Relaxed surfaces of Au6InAl2 (C2/c)

Miller indices refer to the conventional cell with roughly a = 12.3 Å, b = 9.2 Å, c = 6.1 Å, beta = 96.8°. A slab's termination, or an adsorbate's site, needn't be the most stable one. Unless it was free, the lattice is the bulk crystal's, which may come from another functional.

A (001) slab (16 Al, 48 Au and 8 In atoms), relaxed in RPBE with the first 30 atoms held:
72
Lattice="7.7151 0 0 -3.5609 14.8605 0 0 0 26.5386" pbc="T T F"
Au 4.778 5.68 11.228
Au -0.86 13.111 11.228
Au -0.535 4.15 11.257
Au 1.542 11.581 11.257
Au 1.911 5.578 11.579
Au 3.989 13.009 11.579
Au 6.719 0.971 11.91
Au 1.081 8.401 11.91
Au 1.45 2.398 12.232
Au 3.527 9.829 12.232
Au 3.853 0.869 12.261
Au -1.785 8.299 12.261
Al 3.481 7.294 12.859
Al -2.157 14.725 12.859
In 3.777 3.683 13.269
In -1.862 11.113 13.269
Al 0.378 4.94 13.68
Al 2.455 12.37 13.68
Au 6.466 2.852 14.277
Au 5.64 5.578 14.306
Au 0.828 10.282 14.277
Au 0.002 13.008 14.306
Au 5.597 0.119 14.628
Au -0.042 7.549 14.628
Au 2.453 5.989 14.96
Au -3.185 13.42 14.96
Au 2.41 0.531 15.282
Au 1.583 3.256 15.311
Au 4.487 7.961 15.282
Au 3.66 10.687 15.311
In 4.542 3.901 6.898
Au 1.635 10.553 8.158
Au -0.559 3.2 8.263
Au 6.145 5.881 8.259
Al 2.844 12.843 8.331
Au 0.313 13.055 8.349
Al 0.887 5.373 8.548
Au 6.254 0.532 8.689
Au 0.679 7.946 8.728
Au 2.435 3.435 8.82
Au 3.25 6.354 8.774
Au -2.506 13.797 8.814
Au 4.464 10.992 8.909
Au 3.228 0.779 9.085
Au 5.304 8.341 9.124
Al 0.787 1.476 9.74
Al 2.882 8.921 9.765
In -0.675 10.445 9.85
In 4.885 2.835 10.219
Al -0.539 6.707 10.727
Al 1.544 14.12 10.684
Al -0.046 1.21 15.828
Al 2.037 8.648 15.841
In -1.361 9.808 16.286
In 4.046 2.374 16.784
Al -0.991 5.939 16.793
Al 1.015 13.313 16.778
Au 6.636 3.406 17.394
Au 4.339 5 17.632
Au 0.971 10.838 17.566
Au 1.349 4.971 17.728
Au 6.091 0.388 17.768
Au 0.512 7.86 17.85
Au -1.415 12.296 17.755
Au 3.377 12.396 17.757
Al 2.915 7.001 18.104
Al -2.772 14.413 18.136
Au 1.228 2.065 18.152
Au 3.305 0.098 18.331
Au 5.439 7.668 18.304
Au 3.295 9.524 18.26
In -1.828 10.192 19.724

A (001) slab (16 Al, 48 Au and 8 In atoms), relaxed in RPBE with the first 37 atoms held:
72
Lattice="7.7151 0 0 -3.5609 14.8605 0 0 0 26.5386" pbc="T T F"
In 4.542 3.901 5.648
Au 1.635 10.553 6.908
Au -0.559 3.2 7.013
Au 6.145 5.881 7.009
Al 2.844 12.843 7.081
Au 0.313 13.055 7.099
Al 0.887 5.373 7.298
Au 6.254 0.532 7.439
Au 3.25 6.354 7.524
Au 0.679 7.946 7.478
Au 2.435 3.435 7.57
Au -2.506 13.797 7.564
Au 4.464 10.992 7.659
Au 3.228 0.779 7.835
Au 5.304 8.341 7.874
Al 0.787 1.476 8.49
Al 2.882 8.921 8.515
In -0.675 10.445 8.6
In 4.885 2.835 8.969
Al 1.544 14.12 9.434
Al -0.539 6.707 9.477
Au -0.535 4.15 10.007
Au 4.778 5.68 9.978
Au 1.542 11.581 10.007
Au -0.86 13.111 9.978
Au 1.911 5.578 10.329
Au 3.989 13.009 10.329
Au 6.719 0.971 10.66
Au 1.081 8.401 10.66
Au 3.853 0.869 11.011
Au 1.45 2.398 10.982
Au -1.785 8.299 11.011
Au 3.527 9.829 10.982
Al 3.481 7.294 11.609
Al -2.157 14.725 11.609
In 3.777 3.683 12.019
In -1.862 11.113 12.019
Al 0.366 4.961 12.43
Al 2.473 12.432 12.448
Au 6.428 2.852 12.913
Au 0.825 10.281 12.867
Au 5.645 5.532 13.234
Au 0.035 12.932 13.301
Au 5.546 0.129 13.405
Au -0.079 7.536 13.424
Au 2.459 6.069 13.689
Au -3.13 13.521 13.752
Au 2.549 0.599 13.879
Au 1.672 3.319 13.968
Au 4.513 8.003 13.963
Au 3.724 10.776 14.013
Al 0.028 1.267 14.464
Al 2.058 8.744 14.535
In -1.288 9.817 15.028
In 4.16 2.349 15.528
Al -0.814 5.874 15.623
Al 1.19 13.233 15.679
Au 6.779 3.332 16.134
Au 4.5 4.95 16.433
Au 1.144 10.714 16.364
Au 6.264 0.385 16.487
Au 1.53 4.956 16.459
Au 3.544 12.393 16.533
Al 3.118 7.039 16.61
Au 0.683 7.826 16.601
Au -1.224 12.24 16.596
Al -2.567 14.401 16.64
Au 1.426 2.056 16.784
Au 3.612 9.563 16.927
Au 3.468 0.08 17.103
Au 5.613 7.591 17.09
In -1.332 10.004 18.476

A (001) slab (16 Al, 48 Au and 8 In atoms), relaxed in RPBE with the first 37 atoms held:
72
Lattice="7.7151 0 0 -3.5609 14.8605 0 0 0 26.5386" pbc="T T F"
In -1.828 10.192 5.565
Au 3.305 0.098 6.957
Au 5.439 7.668 6.985
Au 3.295 9.524 7.028
Au 1.228 2.065 7.136
Al 2.915 7.001 7.184
Al -2.772 14.413 7.152
Au 0.512 7.86 7.439
Au 6.091 0.388 7.521
Au -1.415 12.296 7.534
Au 3.377 12.396 7.532
Au 1.349 4.971 7.56
Au 4.339 5 7.657
Au 0.971 10.838 7.723
Au 6.636 3.406 7.895
In 4.046 2.374 8.504
Al -0.991 5.939 8.495
Al 1.015 13.313 8.511
In -1.361 9.808 9.002
Al 2.037 8.648 9.448
Al -0.046 1.21 9.461
Au 2.41 0.531 10.007
Au 1.583 3.256 9.978
Au 4.487 7.961 10.007
Au 3.66 10.687 9.978
Au 2.453 5.989 10.329
Au -3.185 13.42 10.329
Au 5.597 0.119 10.66
Au -0.042 7.549 10.66
Au 6.466 2.852 11.011
Au 5.64 5.578 10.982
Au 0.828 10.282 11.011
Au 0.002 13.008 10.982
Al 0.378 4.94 11.609
Al 2.455 12.37 11.609
In 3.777 3.683 12.019
In -1.862 11.113 12.019
Al -2.23 14.731 12.434
Al 3.44 7.292 12.45
Au 3.827 0.877 12.88
Au -1.808 8.336 12.859
Au 1.458 2.383 13.203
Au 3.551 9.808 13.201
Au 6.718 0.971 13.389
Au 1.057 8.49 13.428
Au 1.813 5.621 13.738
Au 3.872 12.961 13.728
Au 1.414 11.496 13.879
Au -0.594 4.144 13.968
Au 4.677 5.616 14.033
Au -0.975 13.063 13.973
Al -0.649 6.742 14.483
Al 1.449 14.07 14.493
In 4.842 2.771 15.053
In -0.709 10.395 15.469
Al 0.757 1.364 15.614
Al 2.837 8.782 15.605
Au 5.296 8.248 16.136
Au 3.221 0.671 16.164
Au 4.407 10.884 16.363
Au 6.182 0.431 16.54
Au 2.401 3.314 16.518
Al 0.824 5.248 16.508
Au 3.199 6.251 16.525
Au -2.56 13.703 16.456
Au 0.601 7.839 16.568
Al 2.77 12.743 16.828
Au 0.237 12.921 16.842
Au -0.612 3.103 17.009
Au 6.096 5.769 16.96
Au 1.597 10.448 17.146
In 4.517 3.834 18.392

A (001) slab with O added as an adsorbate (16 Al, 48 Au, 8 In and 1 O atoms), relaxed in RPBE with the first 37 atoms held:
73
Lattice="7.7151 0 0 -3.5609 14.8605 0 0 0 26.5386" pbc="T T F"
In -1.828 10.192 5.565
Au 3.305 0.098 6.957
Au 5.439 7.668 6.985
Au 3.295 9.524 7.028
Au 1.228 2.065 7.136
Al 2.915 7.001 7.184
Al -2.772 14.413 7.152
Au 0.512 7.86 7.439
Au 6.091 0.388 7.521
Au -1.415 12.296 7.534
Au 3.377 12.396 7.532
Au 1.349 4.971 7.56
Au 4.339 5 7.657
Au 0.971 10.838 7.723
Au 6.636 3.406 7.895
In 4.046 2.374 8.504
Al -0.991 5.939 8.495
Al 1.015 13.313 8.511
In -1.361 9.808 9.002
Al 2.037 8.648 9.448
Al -0.046 1.21 9.461
Au 2.41 0.531 10.007
Au 1.583 3.256 9.978
Au 4.487 7.961 10.007
Au 3.66 10.687 9.978
Au 2.453 5.989 10.329
Au -3.185 13.42 10.329
Au 5.597 0.119 10.66
Au -0.042 7.549 10.66
Au 6.466 2.852 11.011
Au 5.64 5.578 10.982
Au 0.828 10.282 11.011
Au 0.002 13.008 10.982
Al 0.378 4.94 11.609
Al 2.455 12.37 11.609
In 3.777 3.683 12.019
In -1.862 11.113 12.019
Al 3.432 7.304 12.441
Al -2.273 14.763 12.433
Au 3.788 0.89 12.832
Au -1.805 8.31 12.945
Au 1.432 2.432 13.098
Au 3.505 9.826 13.063
Au 6.662 1.08 13.387
Au 1.027 8.464 13.463
Au 1.818 5.606 13.665
Au 3.845 13.046 13.737
Au 1.421 11.534 13.89
Au -0.603 4.145 13.981
Au 4.755 5.666 13.992
Au -0.982 13.088 13.955
Al 1.435 14.161 14.451
Al -0.577 6.687 14.658
Al 0.713 1.564 15.531
In 4.92 3.121 15.493
Al 2.809 9.011 15.517
In -0.705 10.485 15.507
Au 3.17 0.979 16.032
Au 2.26 3.72 16.077
Au 5.267 8.311 16.058
Au 3.073 6.466 16.171
Au 4.42 11.02 16.315
Au -2.525 13.91 16.375
Au 6.177 0.638 16.49
Au 0.62 7.995 16.639
Au 0.31 13.234 16.743
Al 2.841 12.934 16.774
Au -0.426 3.306 17.084
Au 1.617 10.681 17.102
Au -1.337 5.983 17.246
Al 1.132 5.424 17.747
In 4.072 5.743 18.916
O 2.021 5.51 19.227

A (001) slab with O added as an adsorbate (16 Al, 48 Au, 8 In and 1 O atoms), relaxed in RPBE with the first 37 atoms held:
73
Lattice="7.7151 0 0 -3.5609 14.8605 0 0 0 26.5386" pbc="T T F"
In 4.542 3.901 5.648
Au 1.635 10.553 6.908
Au -0.559 3.2 7.013
Au 6.145 5.881 7.009
Al 2.844 12.843 7.081
Au 0.313 13.055 7.099
Al 0.887 5.373 7.298
Au 6.254 0.532 7.439
Au 3.25 6.354 7.524
Au 0.679 7.946 7.478
Au 2.435 3.435 7.57
Au -2.506 13.797 7.564
Au 4.464 10.992 7.659
Au 3.228 0.779 7.835
Au 5.304 8.341 7.874
Al 0.787 1.476 8.49
Al 2.882 8.921 8.515
In -0.675 10.445 8.6
In 4.885 2.835 8.969
Al 1.544 14.12 9.434
Al -0.539 6.707 9.477
Au -0.535 4.15 10.007
Au 4.778 5.68 9.978
Au 1.542 11.581 10.007
Au -0.86 13.111 9.978
Au 1.911 5.578 10.329
Au 3.989 13.009 10.329
Au 6.719 0.971 10.66
Au 1.081 8.401 10.66
Au 3.853 0.869 11.011
Au 1.45 2.398 10.982
Au -1.785 8.299 11.011
Au 3.527 9.829 10.982
Al 3.481 7.294 11.609
Al -2.157 14.725 11.609
In 3.777 3.683 12.019
In -1.862 11.113 12.019
Al 0.269 5.052 12.426
Al 2.378 12.397 12.393
Au 0.785 10.245 12.94
Au 6.284 2.871 13.169
Au 5.562 5.553 13.183
Au 5.569 0.048 13.325
Au -0.029 12.906 13.316
Au -0.116 7.537 13.386
Au -3.12 13.436 13.647
Au 2.52 6.049 13.696
Au 2.63 0.665 13.814
Au 1.539 3.357 13.885
Au 4.687 8.061 13.917
Au 3.624 10.69 13.878
Al 0.079 1.163 14.277
Al 2.124 8.533 14.48
Al 1.531 13.292 15.545
In 5.285 2.744 15.951
In -2.219 9.874 15.987
Au 1.55 10.778 16.06
Au 0.01 4.429 16.191
Au 2.898 4.376 16.232
Au 0.22 8.186 16.25
Al -2.137 14.328 16.286
Au 3.952 12.347 16.358
Au 6.662 0.299 16.54
Au 1.362 1.969 16.512
Au -0.76 12.255 16.561
Au 3.811 0.376 16.663
Au 3.062 8.627 17.041
Au 5.322 5.061 17.549
Al -0.002 6.235 17.978
Al 3.071 6.282 17.998
Au 5.592 7.781 17.974
In -0.13 10.07 18.65
O 1.529 6.176 18.822
